Relaxed structures: V(110) on MgTiO3(10−14) (ilmenite structure)

The metal film is strained to fit the substrate, and the learned potential PET-MAD placed it. DFT then relaxed the substrate's upper half and the film's two nearest planes, with the rest of the film rigid.

The substrate's slab alone (8 Mg, 24 O and 8 Ti atoms), relaxed in r2SCAN+rVV10:
40
Lattice="2.8329 4.1725 0 -6.1454 4.1725 0 0 0 29.3119" pbc="T T F"
O -0.934 2.451 5.5
O 1.459 4.124 6.15
O -3.63 3.217 6.184
Ti -2.428 1.843 6.478
Mg -5.585 3.898 6.618
Ti 0.164 3.041 6.797
O -0.916 4.713 7.119
Mg -2.908 4.89 7.057
O -4.874 5.633 7.176
O -1.518 2.239 8
O -2.752 6.767 8.139
O 0.715 3.429 8.873
O -3.309 4.28 8.94
Mg -1.298 3.95 9.203
Ti -4.438 6.082 9.178
Mg -1.51 1.04 9.638
Ti -1.737 7.272 9.631
O -5.668 4.873 9.895
O -0.72 5.748 9.95
O -3.394 6.539 10.678
O -1.357 2.782 10.857
O -4.03 3.571 11.582
O 0.917 4.447 11.637
Ti -3.014 2.047 11.901
Mg -3.24 8.279 11.894
Mg -3.453 5.368 12.328
Ti -0.312 3.238 12.355
O -1.441 5.039 12.592
O 0.679 1.716 12.659
O -2 2.551 13.394
O -3.232 7.079 13.531
O 0.124 3.684 14.353
O -3.837 4.604 14.411
Mg -1.844 4.427 14.474
Ti 1.229 2.103 14.734
Mg 0.832 5.42 14.913
Ti -2.324 7.474 15.053
O -1.123 6.099 15.347
O -0.066 1.021 15.382
O -3.818 6.865 16.03

The strained film alone (24 V atoms), relaxed in r2SCAN+rVV10:
24
Lattice="2.8329 4.1725 0 -6.1454 4.1725 0 0 0 29.3119" pbc="T T F"
V -0.03 1.301 18.144
V -2.55 1.996 18.144
V 1.387 3.387 18.144
V -1.134 4.082 18.144
V -3.654 4.778 18.144
V -2.238 6.864 18.144
V -0.582 2.692 20.133
V -3.103 3.387 20.133
V -5.623 4.083 20.133
V 0.834 4.778 20.133
V -1.686 5.473 20.133
V -4.207 6.169 20.133
V -0.03 1.302 22.219
V -2.55 1.997 22.219
V 1.387 3.388 22.219
V -1.134 4.084 22.219
V -3.654 4.779 22.219
V -2.238 6.865 22.219
V -0.582 2.693 24.323
V -3.102 3.388 24.323
V -5.623 4.084 24.323
V 0.835 4.779 24.323
V -1.686 5.474 24.323
V -4.206 6.17 24.323
